Relaxed surfaces of TiRu6P4 (P-6m2)

Miller indices refer to the conventional cell with roughly a = 6.8 Å, c = 3.7 Å. A slab's termination, or an adsorbate's site, needn't be the most stable one. Unless it was free, the lattice is the bulk crystal's, which may come from another functional.

A (20-21) slab (20 P, 30 Ru and 5 Ti atoms), relaxed in r2SCAN with the first 16 atoms held:
55
Lattice="6.8393 0 0 3.4197 9.4006 0 0 0 25.2412" pbc="T T F"
P 4.915 7.786 10.703
P 8.764 7.786 10.703
P 6.839 2.851 10.992
P 3.42 4.425 11.949
Ru 3.42 1.962 12.088
Ru 3.42 8.757 12.403
Ru 4.857 6.365 12.455
Ru 8.822 6.365 12.455
Ti 6.839 8.503 12.716
Ru 1.361 3.676 12.873
Ru 5.479 3.676 12.873
P 1.495 1.22 13.003
P 5.344 1.22 13.003
P 6.839 5.686 13.292
P 3.42 7.259 14.249
Ru 3.42 4.796 14.388
P 6.839 8.133 7.455
Ru 6.839 5.744 7.592
Ru 3.42 3.148 7.846
Ru 2.059 0.695 7.879
Ru 4.78 0.695 7.879
P 1.975 4.921 8.265
P 4.864 4.921 8.265
Ru 4.79 7.355 8.438
Ru 8.889 7.355 8.438
Ti 6.839 2.64 8.453
P 3.42 9.376 8.481
P 3.42 1.645 9.574
Ru 6.839 8.611 9.807
Ru 1.984 3.559 10.147
Ru 4.855 3.559 10.147
Ti 6.839 5.745 10.073
Ru 3.42 5.867 10.127
Ru 1.353 0.854 10.511
Ru 5.486 0.854 10.511
Ru 4.872 9.203 14.749
Ru 8.807 9.203 14.749
Ru 6.839 2.218 14.775
Ti 3.42 1.822 15.134
Ru 5.463 6.475 15.193
Ru 8.215 6.475 15.193
P 5.381 4.094 15.306
P 8.298 4.094 15.306
P 6.839 8.491 15.644
Ru 3.42 7.694 16.647
P 6.839 0.827 16.686
Ti 3.42 4.95 16.904
Ru 1.423 2.786 17.089
Ru 5.416 2.786 17.089
Ru 6.839 5.184 17.166
Ru 5.483 9.399 17.346
Ru 8.196 9.399 17.346
P 5.382 6.996 17.53
P 8.297 6.996 17.53
P 3.42 1.935 17.763

A (10-11) slab (16 P, 24 Ru and 4 Ti atoms), relaxed in r2SCAN with the first 18 atoms held:
44
Lattice="6.8393 0 0 3.4197 6.9573 0 0 0 26.7767" pbc="T T F"
P 3.42 2.149 11.14
P 4.915 5.733 11.075
P 8.764 5.733 11.075
Ru 1.361 1.137 11.764
Ru 5.479 1.137 11.764
Ru 1.983 3.813 12.259
Ru 4.857 3.813 12.259
P 6.839 2.895 12.824
Ru 3.42 6.088 13
Ti 6.839 5.744 13.212
Ru 3.42 1.693 13.565
P 1.495 0.69 14.183
P 5.344 0.69 14.183
P 3.42 4.064 14.248
Ru 5.479 3.052 14.871
Ru 8.2 3.052 14.871
Ru 4.857 5.727 15.366
Ru 8.822 5.727 15.366
Ru 6.839 4.878 7.492
P 3.42 0.145 8.119
P 4.961 3.876 8.077
P 8.717 3.876 8.077
Ru 4.804 6.114 8.818
Ru 8.874 6.114 8.818
Ru 2.032 1.88 9.124
Ru 4.807 1.88 9.124
P 6.839 1.002 9.606
Ru 3.42 4.114 9.91
Ti 6.839 3.875 10.024
Ru 6.839 6.771 10.515
P 6.839 4.834 15.943
Ru 6.839 1.005 16.071
Ti 3.42 0.539 16.358
Ru 3.42 3.631 16.714
P 1.428 2.648 17.234
P 5.411 2.648 17.234
P 3.42 5.986 17.441
Ru 5.502 5.064 17.942
Ru 8.176 5.064 17.942
Ru 1.489 0.739 18.413
Ru 5.351 0.739 18.413
Ti 3.42 2.362 18.86
Ru 6.839 2.988 18.965
P 6.839 6.673 19.072

A (11-21) slab (20 P, 30 Ru and 5 Ti atoms), relaxed in r2SCAN with the first 22 atoms held:
55
Lattice="7.7523 0 0 -1.2985 7.6428 0 0 0 26.3837" pbc="T T F"
Ru 7.313 1.254 11.149
P -0.04 7.411 11.192
Ru 2.237 2.023 11.348
P 0.42 3.558 11.348
Ti 5.155 6.105 11.348
P 4.296 3.365 11.505
Ru 2.547 4.79 11.547
Ru 2.138 7.435 12.341
P 5.615 0.914 12.596
Ru 0.011 5.646 12.596
Ru 6.356 3.249 12.851
Ru 1.279 3.289 13.645
P 2.977 1.803 13.687
Ti 0.42 0.497 13.844
Ru 3.955 4.059 13.844
P 2.138 5.593 13.844
P 6.015 5.401 14
Ru 4.266 6.826 14.043
Ru 5.155 1.827 14.837
Ru 3.028 0.038 15.091
P -0.419 2.949 15.091
Ru 0.322 5.284 15.346
Ru 6.475 3.662 7.484
P 0.901 4.632 7.649
Ru 4.429 1.862 7.786
Ru 1.736 6.747 8.061
P 5.934 5.462 8.691
Ru 4.253 6.934 8.667
P 6.469 1.565 8.786
P 2.518 1.322 8.887
Ti 3.421 3.912 8.99
Ru -0.823 7.616 8.953
Ru 0.793 2.805 9.057
Ru 0.374 5.408 9.899
Ru 6.032 3.65 10.113
P 2.617 6.516 10.134
Ru 4.628 1.212 10.368
Ru 3 5.264 16.076
P 4.78 3.795 16.171
Ru 5.619 6.072 16.338
P 5.163 0.012 16.359
Ru 7.255 1.219 16.544
P -0.03 7.416 16.459
Ti 2.276 2.588 16.591
Ru 6.877 3.949 17.516
P 1.32 5.02 17.636
Ru 4.818 2.065 17.685
Ru 2.206 7.149 17.878
Ti 3.903 4.928 18.346
P 6.451 5.93 18.625
Ru 4.741 7.39 18.583
Ru 1.042 0.362 18.659
P 7.111 1.987 18.761
Ru 1.478 3.118 18.824
P 3.063 1.543 19.008

A (30-31) slab (24 P, 36 Ru and 6 Ti atoms), relaxed in r2SCAN with the first 26 atoms held:
66
Lattice="6.8393 0 0 3.4197 12.4492 0 0 0 25.6143" pbc="T T F"
Ru 3.42 6.297 10.823
Ru 5.479 8.126 11.277
Ru 8.2 8.126 11.277
P 6.839 10.179 11.318
Ru 6.839 3.795 11.614
P 5.344 5.736 11.859
P 8.335 5.736 11.859
Ti 3.42 3.603 11.968
P 3.42 11.902 11.968
Ru 1.437 1.453 12.107
Ru 5.402 1.453 12.107
Ru 3.42 9.507 12.56
Ru 5.479 11.336 13.014
Ru 8.2 11.336 13.014
P 3.42 0.94 13.055
Ru 6.839 7.005 13.35
P 5.344 8.947 13.596
P 8.335 8.947 13.596
P 6.839 2.663 13.705
Ti 3.42 6.813 13.705
Ru 1.437 4.663 13.843
Ru 5.402 4.663 13.843
Ru 6.839 0.269 14.296
Ru 2.059 2.098 14.751
Ru 4.78 2.098 14.751
P 3.42 4.151 14.791
Ru 3.42 0.624 8.18
Ru 3.42 10.046 8.212
P 5.069 11.722 8.445
P 8.61 11.722 8.445
P 3.42 5.464 8.583
Ru 4.79 7.556 8.68
Ru 8.888 7.556 8.68
Ti 6.839 9.415 8.905
Ru 3.42 3.131 9.175
P 6.839 6.875 9.411
Ru 1.372 4.915 9.67
Ru 5.467 4.915 9.67
Ru 6.839 0.589 9.779
P 1.434 2.51 10.038
P 5.405 2.51 10.038
P 3.42 8.706 10.167
Ru 4.832 10.675 10.427
Ru 8.847 10.675 10.427
Ti 3.42 0.285 10.452
Ru 6.839 10.286 15.127
P 5.385 12.229 15.295
P 8.294 12.229 15.295
P 6.839 5.921 15.477
Ru 5.395 7.895 15.579
Ru 8.284 7.895 15.579
Ti 3.42 9.893 15.694
Ru 6.839 3.494 15.99
Ru 2.07 5.283 16.381
Ru 4.77 5.283 16.381
P 3.42 7.213 16.666
Ti 6.839 0.864 16.753
Ru 3.42 1.199 16.945
P 1.965 3.003 16.986
P 4.874 3.003 16.986
P 6.839 9.291 17.232
Ru 5.435 11.337 17.304
Ru 8.243 11.337 17.304
Ru 4.722 8.806 17.939
Ru 8.956 8.806 17.939
P 3.42 10.751 18.169

A (21-31) slab (24 P, 36 Ru and 6 Ti atoms), relaxed in r2SCAN with the first 27 atoms held:
66
Lattice="7.7523 0 0 0.42 9.9944 0 0 0 26.4544" pbc="T T F"
P 4.296 5.167 10.984
Ru 7.313 3.034 11.167
Ru 2.237 3.829 11.167
Ru 7.764 7.648 11.471
P 1.259 1.606 11.579
Ti 6.454 0.38 12.056
Ru 6.356 5.391 12.316
Ru 4.266 9.151 12.577
Ru 3.437 1.916 12.686
P 5.615 3.065 12.653
P 2.138 7.908 12.693
P 6.015 7.761 12.892
Ru 1.279 5.628 13.075
Ru 3.955 6.422 13.076
Ru 1.31 0.247 13.379
P 2.977 4.2 13.487
Ti 0.42 2.974 13.965
Ru 8.074 7.984 14.225
Ru 5.564 1.751 14.486
P 3.437 0.507 14.601
Ru 5.155 4.51 14.594
P 7.334 5.659 14.561
P 7.313 0.36 14.8
Ru 2.998 8.221 14.983
Ru 5.674 9.016 14.984
Ru 3.028 2.841 15.288
P 4.695 6.793 15.395
P 6.158 6.451 7.883
Ru 4.813 8.216 7.994
P 2.653 7.885 8.718
Ru 2.927 0.279 8.788
Ru 0.756 3.931 8.843
Ti 3.059 5.157 8.777
Ru 0.471 6.768 8.852
P 2.509 2.546 8.976
P 6.446 2.569 8.952
Ru 5.56 0.348 9.19
Ru 0.453 1.157 9.46
Ru 6.043 4.945 9.502
P 7.712 8.97 9.594
Ti 5.162 7.607 10.211
Ru 4.549 2.773 10.295
P 0.4 5.338 10.724
Ru 2.537 6.584 10.693
P 3.973 0.477 10.779
Ru 2.137 9.264 10.808
Ru 1.641 0.596 16.076
Ti 1.916 5.527 16.131
Ru 7.215 4.334 16.361
P 1.299 8.26 16.447
Ru 6.959 7.087 16.453
P 5.126 3.129 16.563
Ru 7.007 1.633 16.769
P 1.231 2.925 16.773
Ru 4.312 0.842 16.889
Ru 4.802 5.496 17.275
P 6.436 9.412 17.404
Ti 3.777 8.318 17.603
Ru 3.253 3.149 17.953
Ru 0.964 9.614 18.239
P 2.508 0.891 18.328
Ru 1.304 6.968 18.278
P 6.909 5.749 18.358
Ru 0.93 4.35 18.606
P 2.955 5.447 18.622
Ru 5.752 7.77 18.775

A (11-22) slab (28 P, 42 Ru and 7 Ti atoms), relaxed in r2SCAN:
77
Lattice="7.7523 0 0 0 11.8461 0 0 0 26.2271" pbc="T T F"
P 7.479 4.595 7.389
Ru 7.229 6.835 7.626
Ru 2.886 3.05 7.917
Ru 5.595 3.656 8.306
P 1.469 7.775 8.379
Ru 1.618 5.444 8.5
P 5.627 8.093 8.475
Ti 1.954 0.196 8.835
Ru 0.464 3.061 8.904
P 4.295 10.862 9.026
Ru 4.29 1.24 9.082
P 3.83 4.847 9.076
Ru 3.738 7.155 9.16
Ru 7.514 8.994 9.42
Ru 2.47 9.63 9.676
P 6.436 1.984 9.812
Ti 6.242 5.673 9.842
Ru 6.422 11.485 9.928
P 2.602 2.362 10.032
Ru 5.057 9.209 10.547
P 1.217 4.841 10.64
Ru 1.356 7.115 10.667
Ru 0.848 1.159 10.845
P 0.794 10.729 10.781
Ru 4.697 3.244 10.89
Ru 3.531 5.575 11.414
Ru 7.311 3.63 11.508
P 3.419 7.909 11.455
P 7.311 8.156 11.568
Ti 3.436 11.567 11.576
Ru 2.224 3.284 12.146
Ru 6.045 1.191 12.186
P 6.005 10.772 12.158
P 5.619 4.87 12.437
Ru 1.657 9.199 12.444
Ru 5.567 7.13 12.481
P 0.42 2.004 13.114
P 4.296 2.231 13.114
Ti 0.42 5.714 13.114
Ru 4.296 9.59 13.114
Ru 0.42 11.486 13.114
Ru 3.026 7.13 13.746
P 2.973 4.87 13.79
Ru 6.935 9.199 13.783
Ru 2.547 1.191 14.041
Ru 6.369 3.284 14.081
P 2.587 10.772 14.069
Ru 1.281 3.63 14.719
P 1.281 8.156 14.659
Ti 5.156 11.567 14.651
Ru 5.061 5.575 14.814
P 5.173 7.909 14.772
Ru 3.896 3.244 15.337
Ru 7.745 1.159 15.382
P 0.046 10.729 15.446
P 7.376 4.841 15.587
Ru 7.236 7.115 15.56
Ru 3.535 9.209 15.681
P 5.99 2.362 16.195
Ru 2.17 11.485 16.299
P 2.156 1.984 16.415
Ti 2.35 5.673 16.385
Ru 6.122 9.63 16.551
Ru 1.078 8.994 16.807
Ru 4.303 1.24 17.145
Ru 4.854 7.155 17.067
P 4.762 4.847 17.151
P 4.297 10.862 17.202
Ru 0.376 3.061 17.323
Ti 6.638 0.196 17.392
Ru 6.974 5.444 17.727
P 7.124 7.775 17.848
P 2.965 8.093 17.753
Ru 2.997 3.656 17.921
Ru 5.706 3.05 18.31
Ru 1.364 6.835 18.601
P 1.113 4.595 18.839
